Relaxed surfaces of ScNi2Ga (Fm-3m)

Miller indices refer to the conventional cell with roughly a = 6.0 Å. A slab's termination, or an adsorbate's site, needn't be the most stable one. Unless it was free, the lattice is the bulk crystal's, which may come from another functional.

A (110) slab (4 Ga, 8 Ni and 4 Sc atoms), relaxed in RPBE:
16
Lattice="4.3216 0 0 0 6.1116 0 0 0 21.3823" pbc="T T F"
Sc 0 0 7.254
Ga 0 3.056 7.412
Ni 2.161 1.737 7.589
Ni 2.161 4.375 7.589
Ni 0 1.416 9.401
Ni 0 4.696 9.401
Ga 2.161 0 9.476
Sc 2.161 3.056 9.745
Sc 0 0 11.637
Ga 0 3.056 11.907
Ni 2.161 1.64 11.982
Ni 2.161 4.472 11.982
Ni 0 1.319 13.794
Ni 0 4.792 13.794
Ga 2.161 0 13.97
Sc 2.161 3.056 14.128

A (110) slab with CO added as an adsorbate (1 C, 8 Ga, 16 Ni, 1 O and 8 Sc atoms), relaxed in RPBE with the first 16 atoms held:
34
Lattice="4.3216 6.1116 0 -4.3216 6.1116 0 0 0 21.3823" pbc="T T F"
Sc 0 0 6.004
Sc 0 6.112 6.004
Ga 0 3.056 6.162
Ga 0 9.167 6.162
Ni -2.161 4.375 6.339
Ni 2.161 4.375 6.339
Ni -2.161 7.848 6.339
Ni 2.161 7.848 6.339
Ni 0 1.416 8.151
Ni 0 4.696 8.151
Ga -2.161 6.112 8.226
Ga 2.161 6.112 8.226
Ni 0 7.528 8.151
Ni 0 10.807 8.151
Sc -2.161 3.056 8.495
Sc 2.161 3.056 8.495
Sc -0.015 6.098 10.394
Sc 4.307 6.121 10.394
Ga -0.012 3.054 10.59
Ni -2.169 4.453 10.714
Ni 2.153 7.767 10.712
Ga -0.027 9.165 10.687
Ni 2.123 4.409 10.843
Ni -2.199 7.81 10.841
Ni -0.01 7.381 12.537
Ni -0.011 10.95 12.537
Ni -0.026 1.36 12.652
Ni -0.026 4.747 12.651
Ga -2.173 6.091 12.675
Ga 2.148 6.129 12.674
Sc 2.061 9.165 12.917
Sc -2.003 9.165 13.067
C -0.071 3.054 13.664
O 0.808 3.056 14.592

A (110) slab with CO added as an adsorbate (1 C, 8 Ga, 16 Ni, 1 O and 8 Sc atoms), relaxed in RPBE with the first 16 atoms held:
34
Lattice="4.3216 6.1116 0 -4.3216 6.1116 0 0 0 21.3823" pbc="T T F"
Sc 0 0 6.004
Sc 0 6.112 6.004
Ga 0 3.056 6.162
Ga 0 9.167 6.162
Ni -2.161 4.375 6.339
Ni 2.161 4.375 6.339
Ni -2.161 7.848 6.339
Ni 2.161 7.848 6.339
Ni 0 1.416 8.151
Ni 0 4.696 8.151
Ga -2.161 6.112 8.226
Ga 2.161 6.112 8.226
Ni 0 7.528 8.151
Ni 0 10.807 8.151
Sc -2.161 3.056 8.495
Sc 2.161 3.056 8.495
Sc 0 0.075 10.38
Sc 0 6.185 10.419
Ga 0 9.223 10.637
Ga 0 3.115 10.681
Ni -2.166 4.513 10.704
Ni 2.166 4.513 10.704
Ni -2.129 7.861 10.832
Ni 2.129 7.861 10.832
Ni 0 1.384 12.545
Ni 0 4.865 12.538
Ni 0 10.99 12.496
Ga -2.161 6.162 12.674
Ga 2.161 6.162 12.674
Ni 0 7.605 12.804
Sc -2.11 3.164 12.922
Sc 2.11 3.164 12.922
C 0 8.156 14.476
O 0 8.387 15.63
